Relaxed point defects in Zn2SeTe (R3m)

Each is one defect in a periodic cell, named by the atoms that it adds and removes. Nearby atoms may have rearranged, and its site needn't be the most stable one. Unless it was free, the lattice is the bulk crystal's, which may come from another functional.

One Se vacancy (Se11Te12Zn24, charge +2), relaxed in r2SCAN+rVV10:
47
Lattice="-8.3006 2.3962 -6.772 -2.0751 -8.3866 -6.772 -10.3757 1.1981 6.772" pbc="T T T"
Zn -10.358 -2.947 -10.203
Te -4.228 -7.126 -7.755
Te -14.539 -3.578 -7.755
Te -6.202 -3.582 -7.768
Te -10.372 -3.628 -7.747
Te -8.29 -0.09 -7.749
Zn -16.592 -4.829 -6.819
Zn -12.499 -4.777 -6.806
Zn -8.248 -4.762 -6.808
Zn -10.422 -1.212 -6.794
Se -16.525 -4.768 -4.381
Se -12.421 -4.813 -4.371
Se -8.273 -4.784 -4.378
Se -4.187 -4.765 -4.367
Se -10.405 -1.286 -4.365
Se -14.532 -1.197 -4.361
Se -6.222 -1.247 -4.369
Se -18.618 -1.147 -4.382
Se -12.547 2.411 -4.368
Zn -14.469 -5.986 -3.642
Zn -10.33 -5.963 -3.644
Zn -6.249 -5.987 -3.578
Zn -12.508 -2.454 -3.635
Zn -16.571 -2.38 -3.598
Zn -8.307 -2.429 -3.576
Zn -4.145 -2.394 -3.622
Zn -14.616 1.188 -3.634
Zn -10.968 0.858 -3.444
Zn -5.653 0.885 -3.433
Te -10.331 -5.962 -0.993
Te -12.439 -2.368 -1.007
Te -8.294 -2.41 -0.981
Te -4.155 -2.4 -1.001
Te -14.494 1.194 -1.008
Te -10.357 1.209 -0.991
Te -6.251 1.219 -0.976
Zn -10.402 -3.566 -0.045
Zn -6.225 -3.591 -0.016
Zn -14.486 -3.533 -0.026
Zn -16.53 0.003 -0.03
Zn -12.436 0.008 0.009
Zn -8.309 -0.043 -0.035
Zn -4.185 -0.035 -0.024
Se -12.445 0.001 2.442
Se -8.313 0.041 2.401
Zn -10.347 -1.158 3.135
Zn -10.405 1.192 6.114

One Se vacancy (Se11Te12Zn24, charge -2), relaxed in r2SCAN+rVV10:
47
Lattice="-8.3006 2.3962 -6.772 -2.0751 -8.3866 -6.772 -10.3757 1.1981 6.772" pbc="T T T"
Zn -11.021 -4.249 -10.456
Te -10.392 -3.569 -7.856
Te -14.507 -3.593 -7.801
Te -6.233 -3.633 -7.806
Te -8.275 0.121 -7.705
Te -3.918 -7.334 -7.603
Zn -8.358 -4.833 -6.868
Zn -16.575 -4.762 -6.774
Zn -12.408 -4.783 -6.76
Zn -10.321 -1.178 -6.806
Zn -7.891 2.104 -5.704
Se -8.4 -4.775 -4.391
Se -4.245 -4.774 -4.406
Se -6.185 -1.279 -4.399
Se -14.5 -1.193 -4.374
Se -10.326 -1.007 -4.365
Se -16.492 -4.816 -4.327
Se -12.426 -4.742 -4.318
Se -18.751 -1.292 -4.313
Zn -6.362 1.236 -4.005
Zn -6.326 -5.941 -3.696
Zn -16.631 -2.398 -3.676
Zn -4.128 -2.418 -3.657
Zn -8.342 -2.344 -3.699
Zn -10.135 1.958 -3.729
Zn -12.342 -2.298 -3.638
Zn -14.544 1.204 -3.649
Zn -14.466 -5.996 -3.48
Zn -10.418 -6.016 -3.522
Te -6.25 1.213 -1.216
Te -10.352 1.245 -1.08
Te -12.431 -2.4 -0.986
Te -8.311 -2.397 -1.022
Te -4.131 -2.373 -1.016
Te -14.516 1.206 -0.999
Te -10.457 -6.065 -0.854
Zn -4.143 0.099 -0.154
Zn -14.546 -3.682 -0.092
Zn -6.216 -3.581 -0.061
Zn -16.632 -0.041 -0.073
Zn -12.416 0.014 -0.058
Zn -8.274 0.034 -0.08
Zn -10.352 -3.633 0.033
Se -4.248 0.067 2.327
Se -12.413 0.017 2.405
Se -8.324 -0.007 2.387
Zn -10.394 -1.298 3.167

One Te vacancy (Se12Te11Zn24, charge +2), relaxed in r2SCAN+rVV10:
47
Lattice="-8.3006 2.3962 -6.772 -2.0751 -8.3866 -6.772 -10.3757 1.1981 6.772" pbc="T T T"
Se -10.349 -5.972 -11.056
Zn -10.429 -3.57 -10.36
Te -4.096 -7.129 -7.783
Te -6.235 -3.6 -7.766
Te -14.578 -3.531 -7.796
Te -8.22 0.014 -7.783
Te -10.382 -3.584 -7.747
Zn -12.496 -4.769 -6.834
Zn -8.31 -4.802 -6.819
Zn -10.342 -1.179 -6.818
Zn -4.182 -4.76 -6.745
Zn -14.465 -1.167 -6.738
Zn -6.211 -1.242 -6.745
Zn -16.233 -5.007 -6.606
Zn -8.651 2.19 -6.599
Se -12.478 -4.786 -4.366
Se -8.312 -4.799 -4.357
Se -10.367 -1.165 -4.376
Se -12.426 2.393 -4.378
Se -16.622 -4.785 -4.291
Se -4.176 -4.791 -4.333
Se -18.681 -1.214 -4.29
Se -14.498 -1.186 -4.324
Se -6.243 -1.224 -4.333
Zn -10.395 -6.009 -4.205
Zn -6.238 -6.031 -3.668
Zn -12.4 -2.374 -3.662
Zn -8.348 -2.385 -3.667
Zn -14.48 1.223 -3.66
Zn -14.533 -6.042 -3.638
Zn -16.559 -2.37 -3.612
Zn -4.171 -2.406 -3.609
Zn -6.237 1.137 -3.599
Zn -10.379 1.205 -3.591
Te -8.268 -2.478 -1.022
Te -12.474 -2.439 -1.022
Te -4.12 -2.379 -0.991
Te -14.57 1.2 -1.021
Te -10.379 1.198 -0.978
Te -6.217 1.184 -0.981
Zn -8.302 -0.052 -0.07
Zn -12.467 -0.013 -0.057
Zn -4.115 0.018 -0.048
Zn -10.38 -3.169 0.167
Se -12.482 -0.015 2.39
Se -8.307 -0.034 2.4
Zn -10.427 -1.17 3.134

One Te vacancy (Se12Te11Zn24, charge -2), loosely relaxed in r2SCAN+rVV10:
47
Lattice="-8.3006 2.3962 -6.772 -2.0751 -8.3866 -6.772 -10.3757 1.1981 6.772" pbc="T T T"
Se -10.32 -5.947 -11.097
Zn -10.351 -3.586 -10.306
Zn -17.575 -4.273 -7.899
Te -6.265 -3.566 -7.763
Te -3.993 -7.179 -7.726
Te -14.738 -3.686 -7.706
Te -10.434 -3.487 -7.667
Te -8.2 0.363 -7.694
Zn -8.363 -4.842 -6.861
Zn -14.532 -1.27 -6.813
Zn -10.253 -1.021 -6.77
Zn -12.555 -4.764 -6.686
Se -16.622 -4.786 -4.471
Se -8.247 -4.823 -4.422
Se -4.127 -4.784 -4.347
Se -14.485 -1.277 -4.347
Se -18.681 -1.195 -4.273
Se -10.341 -1.185 -4.32
Se -6.234 -1.193 -4.349
Se -12.431 2.389 -4.328
Se -12.353 -4.883 -4.245
Zn -6.183 -5.969 -3.558
Zn -14.578 -5.897 -3.612
Zn -16.62 -2.492 -3.623
Zn -12.433 -2.485 -3.56
Zn -8.279 -2.456 -3.605
Zn -4.15 -2.379 -3.63
Zn -14.525 1.093 -3.574
Zn -10.324 1.23 -3.618
Zn -6.148 1.246 -3.6
Zn -10.064 -6.277 -3.374
Te -8.479 -2.711 -0.965
Te -4.154 -2.388 -0.972
Te -6.226 1.091 -0.963
Te -10.35 1.223 -0.974
Te -14.562 1.367 -0.974
Te -12.364 -2.434 -0.914
Zn -14.547 -3.553 -0.053
Zn -8.369 -0.233 -0.123
Zn -16.616 0.063 -0.074
Zn -11.827 -6.513 -0.003
Zn -10.585 -4.33 0.03
Zn -12.502 0.033 -0.049
Zn -4.049 0.034 0.003
Se -8.274 -0.158 2.308
Se -12.454 0.025 2.426
Zn -10.374 -1.195 3.209

One interstitial Se atom (Se13Te12Zn24, charge -2), loosely relaxed in r2SCAN+rVV10:
49
Lattice="-8.3006 2.3962 -6.772 -2.0751 -8.3866 -6.772 -10.3757 1.1981 6.772" pbc="T T T"
Se -10.412 -6.014 -11.068
Zn -10.065 -3.698 -10.332
Te -4.169 -7.17 -7.755
Te -8.29 -0.026 -7.752
Te -14.552 -3.62 -7.739
Te -10.321 -3.627 -7.711
Te -6.16 -3.559 -7.617
Zn -12.458 -4.788 -6.788
Zn -10.374 -1.216 -6.79
Zn -16.633 -4.778 -6.732
Zn -8.376 2.352 -6.731
Zn -8.278 -4.794 -6.595
Se -3.482 -4.782 -4.406
Se -10.288 -1.22 -4.352
Se -14.369 -1.108 -4.387
Se -5.86 -0.631 -4.407
Se -12.42 2.485 -4.358
Se -8.994 -5.185 -4.313
Se -12.661 -4.77 -4.343
Se -16.552 -4.549 -4.295
Se -18.44 -1.268 -4.295
Se -6.309 -3.645 -4.118
Zn -4.202 -2.446 -3.674
Zn -14.677 -6.002 -3.625
Zn -6.629 -5.933 -3.603
Zn -8.467 -2.8 -3.621
Zn -12.369 -2.364 -3.641
Zn -10.391 1.198 -3.583
Zn -14.444 1.25 -3.638
Zn -6.158 1.512 -3.56
Zn -10.905 -6.298 -3.524
Zn -16.333 -2.244 -3.468
Te -12.398 -2.381 -1.028
Te -8.327 -2.413 -0.973
Te -4.114 -2.382 -0.997
Te -14.483 1.241 -1.026
Te -10.37 1.195 -0.962
Te -10.463 -6.028 -0.917
Te -6.224 1.25 -0.942
Zn -6.212 -3.594 -0.114
Zn -10.379 -3.602 0.046
Zn -12.457 -0.005 0.01
Zn -8.293 -0.022 -0.015
Zn -4.163 0 -0.029
Zn -14.426 -3.602 0.076
Zn -16.553 0.091 0.078
Se -8.372 -0.189 2.429
Se -12.403 0.022 2.435
Zn -10.446 -1.311 3.146

One interstitial Te atom (Se12Te13Zn24, charge -2), loosely relaxed in r2SCAN+rVV10:
49
Lattice="-8.3006 2.3962 -6.772 -2.0751 -8.3866 -6.772 -10.3757 1.1981 6.772" pbc="T T T"
Se -10.44 -6.027 -11.014
Zn -10.079 -3.699 -10.27
Te -14.515 -3.627 -7.76
Te -6.056 -3.488 -7.835
Te -4.156 -7.148 -7.709
Te -8.278 -0.03 -7.727
Te -8.276 -7.028 -7.634
Te -10.222 -3.654 -7.634
Zn -12.408 -4.776 -6.769
Zn -10.382 -1.222 -6.813
Zn -16.596 -4.77 -6.736
Zn -8.398 2.332 -6.658
Zn -8.067 -4.663 -6.397
Se -14.357 -1.112 -4.497
Se -3.402 -4.668 -4.404
Te -6.399 -3.724 -4.359
Se -10.345 -1.219 -4.367
Se -5.82 -0.631 -4.387
Se -12.458 2.412 -4.365
Se -12.691 -4.766 -4.333
Se -16.573 -4.574 -4.315
Se -18.464 -1.298 -4.324
Se -9.163 -5.3 -4.179
Zn -12.404 -2.369 -3.656
Zn -4.059 -2.315 -3.739
Zn -14.489 1.208 -3.655
Zn -6.863 -6.096 -3.559
Zn -14.691 -5.961 -3.581
Zn -8.681 -2.905 -3.562
Zn -16.309 -2.233 -3.629
Zn -10.417 1.165 -3.555
Zn -6.161 1.51 -3.501
Zn -11.059 -6.395 -3.409
Te -4.083 -2.358 -1.072
Te -12.357 -2.362 -1.049
Te -8.311 -2.376 -0.988
Te -10.359 1.21 -0.954
Te -14.45 1.261 -1.044
Te -10.485 -6.056 -0.846
Zn -6.177 -3.575 -0.197
Zn -10.351 -3.606 0.027
Zn -12.443 0.004 -0.005
Zn -8.264 0.031 -0.002
Zn -4.174 0.005 -0.041
Zn -14.397 -3.54 0.052
Zn -16.499 0.095 0.052
Se -8.402 -0.232 2.432
Se -12.321 0.083 2.422
Zn -10.445 -1.37 3.168

Se in place of one Zn atom (Se13Te12Zn23, charge +2), relaxed in r2SCAN+rVV10:
48
Lattice="-8.3006 2.3962 -6.772 -2.0751 -8.3866 -6.772 -10.3757 1.1981 6.772" pbc="T T T"
Se -10.378 -5.993 -10.833
Zn -10.394 -3.553 -10.35
Te -4.244 -7.142 -7.852
Te -8.309 -0.111 -7.854
Te -14.55 -3.581 -7.776
Te -6.239 -3.6 -7.757
Te -10.359 -3.535 -7.731
Zn -16.56 -4.845 -6.765
Zn -12.464 -4.761 -6.812
Zn -8.32 -4.806 -6.804
Zn -10.454 -1.165 -6.706
Se -12.46 -4.769 -4.371
Se -8.301 -4.795 -4.372
Se -16.613 -4.787 -4.348
Se -4.163 -4.802 -4.33
Se -18.683 -1.214 -4.346
Se -14.531 -1.204 -4.348
Se -10.382 -1.187 -4.306
Se -6.244 -1.205 -4.327
Se -12.444 2.382 -4.303
Zn -14.514 -5.997 -3.785
Zn -10.389 -5.993 -3.816
Zn -6.245 -6.001 -3.638
Zn -16.589 -2.389 -3.624
Zn -12.466 -2.383 -3.629
Zn -8.319 -2.413 -3.631
Zn -4.179 -2.412 -3.628
Zn -14.523 1.176 -3.634
Zn -6.194 1.165 -3.587
Zn -10.412 1.173 -3.534
Te -10.261 -5.925 -1.122
Te -12.453 -2.389 -0.997
Te -8.303 -2.419 -0.999
Te -4.17 -2.403 -1.001
Te -14.517 1.189 -0.999
Te -6.168 1.18 -0.963
Te -10.363 1.211 -0.932
Se -12.414 -7.172 -0.134
Zn -6.237 -3.598 -0.007
Zn -14.507 -3.528 0.032
Zn -10.399 -3.538 0.009
Zn -16.536 -0.015 0.034
Zn -12.448 0.001 -0.008
Zn -8.284 -0.02 -0.041
Zn -4.158 -0.079 0.069
Se -12.475 -0.016 2.425
Se -8.283 -0.014 2.4
Zn -10.373 -1.185 2.981

Te in place of one Zn atom (Se12Te13Zn23, charge +2), loosely relaxed in r2SCAN+rVV10:
48
Lattice="-8.3006 2.3962 -6.772 -2.0751 -8.3866 -6.772 -10.3757 1.1981 6.772" pbc="T T T"
Se -10.4 -6.007 -10.688
Zn -10.399 -3.538 -10.323
Te -4.322 -7.104 -7.884
Te -8.315 -0.204 -7.883
Te -14.52 -3.576 -7.782
Te -6.217 -3.592 -7.777
Te -10.36 -3.55 -7.713
Zn -16.538 -4.828 -6.786
Zn -12.461 -4.774 -6.813
Zn -8.292 -4.785 -6.815
Zn -10.471 -1.191 -6.692
Se -16.633 -4.787 -4.37
Se -12.464 -4.777 -4.374
Se -8.277 -4.782 -4.391
Se -18.69 -1.233 -4.371
Se -14.528 -1.205 -4.357
Se -4.159 -4.802 -4.333
Se -10.385 -1.184 -4.295
Se -6.241 -1.203 -4.33
Se -12.452 2.384 -4.298
Zn -10.371 -5.986 -3.869
Zn -14.53 -5.998 -3.813
Zn -6.24 -5.997 -3.637
Zn -16.587 -2.389 -3.643
Zn -12.469 -2.391 -3.636
Zn -8.316 -2.409 -3.631
Zn -4.181 -2.415 -3.619
Zn -14.53 1.173 -3.64
Zn -6.184 1.15 -3.552
Zn -10.457 1.159 -3.49
Te -10.16 -5.868 -1.204
Te -12.448 -2.396 -1.004
Te -8.283 -2.393 -1.005
Te -4.16 -2.396 -0.993
Te -14.523 1.199 -1.005
Te -10.395 1.191 -0.898
Te -6.18 1.194 -0.942
Te -12.393 -7.164 -0.063
Zn -6.23 -3.595 -0.014
Zn -14.502 -3.521 0.032
Zn -10.376 -3.522 -0.014
Zn -16.526 -0.02 0.033
Zn -12.476 -0.015 0.002
Zn -8.29 -0.007 -0.04
Zn -4.192 -0.075 0.079
Se -12.482 -0.023 2.432
Se -8.29 -0.016 2.399
Zn -10.378 -1.203 2.963
